Relaxed structures: Pnma LaLuO3(100) on Pnma Na2S5(110)

2 cells of LaLuO3(100) on 1 of Na2S5(110), with [001] along [001]; the film is strained by −0.7% and −2.0% in the plane and +1.1% along its normal. The learned potential PET-MAD placed the film on the substrate, for up to three pairs of terminations. DFT then relaxed up to 6 Å on each side of the interface, with the rest of the substrate held and the rest of the film rigid, and the same atoms of each slab alone.

The interface (28 La, 28 Lu, 24 Na, 84 O and 60 S atoms), relaxed in r2SCAN+rVV10:
224
Lattice="5.7396 0 0 0 16.257 0 0 0 56" pbc="T T F"
S 4.973 3.686 7.015
Na 1.484 5.383 7.343
S 0.855 2.805 7.925
S 4.072 4.996 8.366
S 5.031 6.871 8.37
S 4.861 10.511 8.476
Na 0.053 0.57 9.375
Na 2.902 8.739 9.374
S 0.859 6.737 9.72
S 0.676 10.546 9.778
S 1.556 12.45 9.786
S 3.55 2.201 10.352
Na 1.219 3.988 10.531
S 4.772 14.572 10.481
Na 4.078 11.833 11.056
S 1.979 1.225 11.257
S 0.669 13.622 11.262
S 4.471 3.37 11.809
S 3.522 5.218 11.905
S 3.872 9.099 11.907
Na 0.016 7.056 12.512
Na 2.879 15.133 12.539
S 2.228 8.897 13.133
S 1.92 5.041 13.194
S 1.295 10.741 13.235
S 5.097 0.478 13.684
Na 1.693 2.294 13.841
S 3.82 12.84 13.821
Na 4.563 10.054 14.54
S 0.95 15.766 14.561
S 2.228 11.87 14.698
S 4.165 1.607 15.146
S 5.097 3.451 15.249
S 4.79 7.307 15.187
Na 2.87 5.292 15.866
Na 0 13.421 15.866
S 0.95 3.277 16.545
S 0.642 7.133 16.483
S 1.575 8.977 16.586
S 3.512 14.971 17.034
Na 1.177 0.53 17.192
S 4.79 11.076 17.171
Na 4.047 8.29 17.891
S 1.92 14.002 17.912
S 0.642 10.106 18.049
S 3.82 5.543 18.538
S 4.444 16.1 18.497
S 3.512 1.687 18.599
Na 0 3.528 19.217
Na 2.87 11.656 19.217
S 2.228 5.369 19.834
S 1.92 1.513 19.895
S 1.295 7.213 19.936
S 5.097 13.207 20.385
S 3.82 9.312 20.522
Na 1.693 15.023 20.543
Na 4.563 6.526 21.241
S 0.95 12.238 21.262
S 2.228 8.342 21.399
S 4.165 14.336 21.848
S 4.79 3.779 21.889
S 5.189 16.139 22.04
Na 2.915 1.643 22.595
Na 5.699 9.978 22.591
S 0.725 3.652 23.075
S 1.59 5.537 23.161
S 0.952 15.948 23.446
S 4.804 7.606 23.804
S 3.432 11.605 24.115
Na 1.01 13.214 24.061
Na 4.038 4.782 24.423
S 0.671 6.635 24.668
S 1.767 10.573 24.747
S 4.069 1.764 25.18
Na 3.03 8.445 25.836
S 4.388 12.464 25.756
S 3.538 14.332 26.13
S 1.478 3.569 26.154
S 2.474 1.782 26.493
Na 0.058 16.215 26.758
S 3.641 6.015 26.988
Na 4.691 3.379 27.291
S 1.908 5.031 27.562
S 2.211 14.233 27.751
O 5.464 0.21 29.013
O 5.424 3.822 29.244
O 5.418 8.273 29.2
O 5.38 12.044 29.197
O 2.324 10.159 29.691
O 2.369 2.014 29.776
La 4.579 14.193 29.774
La 4.647 6.109 29.903
Lu 1.588 0.056 30.073
Lu 1.573 8.223 30.147
Lu 1.567 12.126 30.054
Lu 1.605 3.944 30.185
O 1.198 6.09 30.32
La 4.551 10.165 30.267
La 4.574 1.955 30.406
O 1.088 14.231 30.362
O 3.401 15.786 31.235
O 3.382 4.537 31.308
O 3.379 7.64 31.282
O 3.361 12.706 31.261
O 0.578 0.476 31.872
O 0.625 8.591 31.945
O 0.629 11.731 31.908
O 0.612 3.579 31.978
O 3.888 10.165 32.744
La 1.803 14.194 32.726
O 3.89 2.014 32.809
La 1.815 6.101 32.765
Lu 4.563 12.182 33.043
Lu 4.554 4.052 33.089
Lu 4.558 8.148 33.069
Lu 4.554 16.234 33.073
O 5.233 6.097 33.289
O 5.24 14.214 33.334
La 1.622 2.003 33.432
La 1.635 10.179 33.423
O 2.841 4.564 34.308
O 2.842 7.639 34.294
O 2.833 12.661 34.277
O 2.82 15.761 34.275
O 5.689 0.507 34.893
O 5.69 3.545 34.892
O 5.689 8.636 34.893
O 5.69 11.673 34.892
O 2.384 2.026 35.795
La 4.482 6.09 35.775
O 2.384 10.154 35.795
La 4.482 14.219 35.775
Lu 1.695 4.059 36.089
Lu 1.694 8.121 36.089
Lu 1.695 12.188 36.089
Lu 1.694 16.25 36.089
La 4.647 2.026 36.403
O 1.004 6.09 36.384
La 4.647 10.155 36.403
O 1.004 14.219 36.384
O 3.438 4.573 37.287
O 3.441 7.609 37.286
O 3.438 12.701 37.287
O 3.441 15.737 37.286
O 0.571 0.506 37.905
O 0.569 3.545 37.903
O 0.571 8.634 37.905
O 0.569 11.674 37.903
O 3.875 2.026 38.806
La 1.776 6.09 38.786
O 3.875 10.155 38.806
La 1.776 14.219 38.786
Lu 4.564 4.058 39.101
Lu 4.564 8.122 39.099
Lu 4.564 12.187 39.101
Lu 4.564 16.251 39.099
La 1.612 2.026 39.415
O 5.254 6.09 39.396
La 1.612 10.154 39.415
O 5.254 14.219 39.396
O 2.821 4.572 40.298
O 2.819 7.609 40.297
O 2.821 12.7 40.298
O 2.819 15.738 40.297
O 5.689 0.507 40.915
O 5.69 3.545 40.914
O 5.689 8.636 40.915
O 5.69 11.673 40.914
O 2.384 2.026 41.817
La 4.482 6.09 41.797
O 2.384 10.154 41.817
La 4.482 14.219 41.797
Lu 1.695 4.059 42.111
Lu 1.694 8.121 42.111
Lu 1.695 12.188 42.111
Lu 1.694 16.25 42.111
La 4.647 2.026 42.425
O 1.004 6.09 42.406
La 4.647 10.155 42.425
O 1.004 14.219 42.406
O 3.438 4.573 43.308
O 3.441 7.609 43.308
O 3.438 12.701 43.308
O 3.441 15.737 43.308
O 0.571 0.506 43.926
O 0.569 3.545 43.925
O 0.571 8.634 43.926
O 0.569 11.674 43.925
La 1.769 6.091 44.767
La 1.769 14.219 44.767
O 3.881 2.027 44.876
O 3.881 10.155 44.876
Lu 4.581 4.064 45.151
Lu 4.582 8.118 45.15
Lu 4.581 12.192 45.151
Lu 4.582 16.246 45.15
La 1.57 2.025 45.49
O 5.258 6.091 45.461
La 1.57 10.154 45.49
O 5.258 14.22 45.461
O 2.751 4.518 46.256
O 2.75 7.663 46.255
O 2.751 12.647 46.256
O 2.75 15.791 46.255
O 0.018 0.516 46.934
O 0.017 3.537 46.934
O 0.018 8.645 46.934
O 0.017 11.665 46.934
O 2.216 2.026 47.952
La 4.588 6.091 47.955
O 2.216 10.155 47.952
La 4.588 14.22 47.955
Lu 1.832 4.157 48.092
Lu 1.835 8.024 48.093
Lu 1.832 12.286 48.092
Lu 1.835 16.153 48.093
La 4.494 2.028 48.381
La 4.494 10.156 48.381
O 1.05 6.09 48.507
O 1.05 14.219 48.507
O 3.759 4.194 49.007
O 3.761 7.987 49.006
O 3.759 12.322 49.007
O 3.761 16.116 49.006

The strained slab of Pnma LaLuO3(100) alone (28 La, 28 Lu and 84 O atoms), relaxed in r2SCAN+rVV10:
140
Lattice="5.7396 0 0 0 16.257 0 0 0 33.6" pbc="T T F"
O 5.375 0.16 6.927
O 5.376 3.96 6.926
O 5.375 8.289 6.927
O 5.375 12.089 6.926
O 2.308 2.06 7.405
O 2.308 10.188 7.405
La 4.631 6.124 7.562
La 4.631 14.253 7.562
Lu 1.551 0.126 7.831
Lu 1.551 3.994 7.831
Lu 1.551 8.255 7.831
Lu 1.551 12.122 7.831
O 1.219 6.124 7.914
O 1.219 14.253 7.914
La 4.527 2.06 7.961
La 4.527 10.189 7.961
O 3.354 4.587 8.985
O 3.354 7.661 8.986
O 3.354 12.715 8.985
O 3.354 15.79 8.986
O 0.618 0.479 9.644
O 0.618 3.64 9.643
O 0.618 8.607 9.644
O 0.618 11.768 9.643
La 1.816 6.124 10.432
La 1.817 14.253 10.432
O 3.876 2.06 10.452
O 3.876 10.188 10.452
Lu 4.547 0.039 10.758
Lu 4.547 4.081 10.758
Lu 4.546 8.168 10.758
Lu 4.547 12.209 10.758
O 5.231 6.124 10.978
O 5.231 14.253 10.978
La 1.624 2.06 11.127
La 1.624 10.189 11.127
O 2.832 4.587 11.991
O 2.832 7.661 11.992
O 2.832 12.715 11.992
O 2.832 15.789 11.992
O 5.68 0.541 12.588
O 5.681 3.579 12.587
O 5.68 8.669 12.588
O 5.681 11.707 12.587
O 2.375 2.06 13.491
La 4.473 6.124 13.47
O 2.375 10.188 13.491
La 4.473 14.253 13.47
Lu 1.685 0.026 13.784
Lu 1.686 4.093 13.784
Lu 1.685 8.155 13.784
Lu 1.686 12.222 13.784
La 4.638 2.06 14.099
O 0.995 6.124 14.079
La 4.638 10.188 14.099
O 0.995 14.253 14.079
O 3.428 4.607 14.982
O 3.432 7.643 14.981
O 3.428 12.735 14.982
O 3.432 15.771 14.981
O 0.561 0.54 15.6
O 0.56 3.579 15.598
O 0.561 8.668 15.6
O 0.56 11.708 15.598
O 3.865 2.06 16.501
La 1.767 6.124 16.482
O 3.865 10.188 16.501
La 1.767 14.252 16.482
Lu 4.555 0.028 16.794
Lu 4.555 4.092 16.796
Lu 4.555 8.156 16.794
Lu 4.555 12.221 16.796
La 1.603 2.06 17.11
O 5.245 6.124 17.091
La 1.603 10.188 17.11
O 5.245 14.252 17.091
O 2.812 4.606 17.993
O 2.809 7.643 17.992
O 2.812 12.734 17.993
O 2.809 15.772 17.992
O 5.68 0.541 18.61
O 5.681 3.579 18.609
O 5.68 8.669 18.61
O 5.681 11.707 18.609
O 2.375 2.06 19.512
La 4.473 6.124 19.492
O 2.375 10.188 19.512
La 4.473 14.253 19.492
Lu 1.685 0.026 19.806
Lu 1.686 4.093 19.806
Lu 1.685 8.155 19.806
Lu 1.686 12.222 19.806
La 4.638 2.06 20.12
O 0.995 6.124 20.101
La 4.638 10.188 20.12
O 0.995 14.253 20.101
O 3.428 4.607 21.004
O 3.432 7.643 21.003
O 3.428 12.735 21.004
O 3.432 15.771 21.003
O 0.561 0.54 21.622
O 0.56 3.579 21.62
O 0.561 8.668 21.622
O 0.56 11.708 21.62
La 1.76 6.125 22.463
La 1.76 14.253 22.463
O 3.872 2.061 22.571
O 3.872 10.189 22.571
Lu 4.573 0.023 22.845
Lu 4.572 4.097 22.846
Lu 4.573 8.152 22.845
Lu 4.572 12.226 22.846
La 1.561 2.059 23.185
O 5.249 6.125 23.156
La 1.561 10.188 23.185
O 5.249 14.253 23.156
O 2.741 7.697 23.95
O 2.741 15.825 23.95
O 2.741 4.552 23.951
O 2.741 12.681 23.951
O 0.009 0.55 24.629
O 0.007 3.571 24.629
O 0.009 8.679 24.629
O 0.007 11.699 24.629
O 2.207 2.06 25.647
O 2.207 10.189 25.647
La 4.579 6.125 25.65
La 4.579 14.254 25.65
Lu 1.823 4.191 25.787
Lu 1.826 8.058 25.788
Lu 1.823 12.32 25.787
Lu 1.826 16.186 25.788
La 4.485 2.062 26.077
La 4.485 10.19 26.077
O 1.041 6.124 26.202
O 1.041 14.253 26.202
O 3.75 4.228 26.702
O 3.751 8.021 26.701
O 3.75 12.356 26.702
O 3.751 16.15 26.701
